Relaxed structures from a DFT study of a vacancy of N in BN (F-43m)

They can include metastable forms, forms that only their symmetry keeps from distorting, and reference structures, such as a clean host or a free molecule. Many lattices were held, and may come from another functional. Learned potentials proposed many of the starting structures, and made any amorphous part.

A supercell with the defect (108 B and 107 N atoms, net moment 1 μB), relaxed in HSE06:
215
Lattice="0 10.8294 0 -10.8294 0 0 0 0 10.8294" pbc="T T T"
B -0.003 0.003 -0.001
B -1.822 1.822 0.004
B -7.203 7.203 0.004
B -9.021 9.021 -0.001
B -3.646 3.643 0.091
B -5.382 5.379 0.092
N -9.926 0.904 0.9
N -6.314 0.91 0.898
N -2.711 0.907 0.903
N -8.115 2.71 0.898
N -4.52 2.708 0.927
N -0.907 2.712 0.903
N -9.927 4.512 0.9
N -6.317 4.505 0.927
N -2.71 4.519 0.925
N -8.118 6.313 0.903
N -4.506 6.315 0.925
N -0.91 6.314 0.898
N -9.928 8.12 0.899
N -6.313 8.118 0.903
N -2.71 8.114 0.898
N -8.12 9.928 0.9
N -4.512 9.927 0.9
N -0.904 9.926 0.899
B -9.024 0 1.802
B -5.414 0.002 1.802
B -1.805 0 1.802
B -7.219 1.806 1.804
B -3.61 1.801 1.815
B -0.001 1.805 1.802
B -9.023 3.61 1.802
B -5.421 3.604 1.825
B -1.802 3.61 1.814
B -7.224 5.414 1.816
B -3.605 5.42 1.824
B -0.002 5.414 1.801
B -9.024 7.219 1.802
B -5.415 7.223 1.815
B -1.806 7.218 1.804
B -7.219 9.024 1.802
B -3.61 9.022 1.801
B 0 9.024 1.802
N -8.122 0.902 2.705
N -4.513 0.899 2.711
N -0.902 0.902 2.705
N -9.926 2.707 2.704
N -6.321 2.703 2.717
N -2.706 2.706 2.712
N -8.126 4.511 2.711
N -4.512 4.512 2.719
N -0.899 4.513 2.71
N -9.928 6.318 2.704
N -6.319 6.319 2.712
N -2.703 6.321 2.717
N -8.123 8.123 2.705
N -4.512 8.125 2.711
N -0.902 8.122 2.705
N -9.927 9.927 2.705
N -6.317 9.928 2.704
N -2.707 9.926 2.704
B -7.22 -0.001 3.608
B 0.001 0 3.609
B -9.025 1.804 3.608
B -5.416 1.801 3.614
B -1.803 1.803 3.61
B -10.827 3.609 3.609
B -7.224 3.608 3.614
B -3.609 3.609 3.614
B -9.028 5.415 3.61
B -5.416 5.416 3.614
B -1.801 5.417 3.613
B -7.222 7.222 3.611
B -3.608 7.224 3.613
B 0.001 7.221 3.608
B -9.025 9.025 3.609
B -5.415 9.027 3.609
B -1.804 9.025 3.608
B -3.609 10.826 3.61
N -9.927 0.902 4.512
N -6.319 0.899 4.513
N -2.706 0.899 4.511
N -8.125 2.706 4.513
N -4.512 2.704 4.512
N -0.899 2.706 4.511
N -9.927 4.512 4.512
N -6.32 4.512 4.512
N -2.704 4.512 4.512
N -8.125 6.319 4.511
N -4.512 6.321 4.512
N -0.899 6.319 4.513
N -9.927 8.123 4.512
N -6.319 8.126 4.511
N -2.706 8.126 4.513
N -8.123 9.927 4.512
N -4.512 9.927 4.512
N -0.902 9.927 4.512
B -9.025 0 5.415
B -1.804 -0.001 5.416
B -7.221 1.803 5.414
B -3.608 1.801 5.41
B 0.001 1.804 5.416
B -9.027 3.61 5.415
B -5.415 3.609 5.41
B -1.801 3.608 5.41
B -10.826 5.415 5.414
B -7.223 5.417 5.411
B -3.609 5.416 5.409
B -9.025 7.221 5.416
B -5.416 7.224 5.41
B -1.803 7.222 5.413
B -7.22 9.025 5.416
B -3.609 9.028 5.414
B 0.001 9.025 5.415
B -5.415 10.827 5.415
N -8.122 0.902 6.319
N -4.511 0.9 6.314
N -0.902 0.902 6.318
N -9.928 2.707 6.32
N -6.318 2.706 6.312
N -2.703 2.704 6.307
N -8.125 4.513 6.314
N -4.512 4.513 6.305
N -0.898 4.512 6.312
N -9.926 6.318 6.32
N -6.321 6.321 6.307
N -2.705 6.319 6.311
N -8.122 8.123 6.319
N -4.513 8.126 6.313
N -0.902 8.123 6.318
N -9.927 9.927 6.319
N -6.317 9.926 6.32
N -2.707 9.928 6.32
B -7.219 0.001 7.222
B -3.61 0.002 7.222
B 0 0 7.222
B -9.024 1.806 7.222
B -5.414 1.802 7.21
B -1.806 1.806 7.22
B -7.222 3.611 7.21
B -3.604 3.605 7.199
B -0.002 3.611 7.222
B -9.022 5.414 7.222
B -5.42 5.421 7.199
B -1.8 5.415 7.208
B -7.218 7.219 7.22
B -3.61 7.224 7.208
B 0 7.219 7.222
B -9.024 9.024 7.222
B -5.414 9.023 7.222
B -1.805 9.024 7.222
N -9.927 0.905 8.124
N -6.313 0.907 8.122
N -2.71 0.91 8.126
N -8.117 2.712 8.122
N -4.504 2.71 8.099
N -0.91 2.71 8.126
N -9.927 4.512 8.124
N -6.314 4.52 8.1
N -2.707 4.506 8.097
N -8.114 6.315 8.126
N -4.519 6.317 8.097
N -0.906 6.313 8.121
N -9.926 8.12 8.124
N -6.314 8.115 8.126
N -2.711 8.118 8.121
N -8.12 9.927 8.124
N -4.512 9.927 8.124
N -0.904 9.928 8.124
B -5.378 3.647 8.936
B -3.642 5.382 8.929
B -9.021 0.004 9.025
B -5.413 0.004 9.026
B -1.809 0.004 9.026
B -7.202 1.822 9.021
B -3.617 1.822 9.027
B -0.004 1.809 9.026
B -9.021 3.612 9.026
B -1.822 3.618 9.026
B -7.202 5.407 9.027
B -0.003 5.413 9.026
B -9.02 7.215 9.026
B -5.407 7.203 9.027
B -1.821 7.203 9.02
B -7.215 9.02 9.026
B -3.612 9.021 9.026
B -0.003 9.021 9.024
N -8.112 0.913 9.926
N -4.512 0.91 9.927
N -0.912 0.912 9.928
N -9.927 2.71 9.927
N -6.274 2.751 9.919
N -2.75 2.75 9.935
N -8.114 4.512 9.927
N -0.911 4.512 9.926
N -9.927 6.315 9.927
N -6.274 6.274 9.935
N -2.75 6.274 9.917
N -8.112 8.112 9.928
N -4.512 8.114 9.926
N -0.912 8.112 9.925
N -9.927 9.927 9.927
N -6.315 9.927 9.927
N -2.71 9.927 9.927
B -7.215 0.004 10.827
B -3.612 0.003 10.828
B -9.02 1.809 10.827
B -5.407 1.822 10.827
B -7.203 3.617 10.827
B -0.004 3.612 10.827
B -9.021 5.413 10.828
B -1.823 5.407 10.826
B -3.618 7.202 10.826
B -0.004 7.215 10.827
B -5.413 9.021 10.828
B -1.809 9.02 10.827
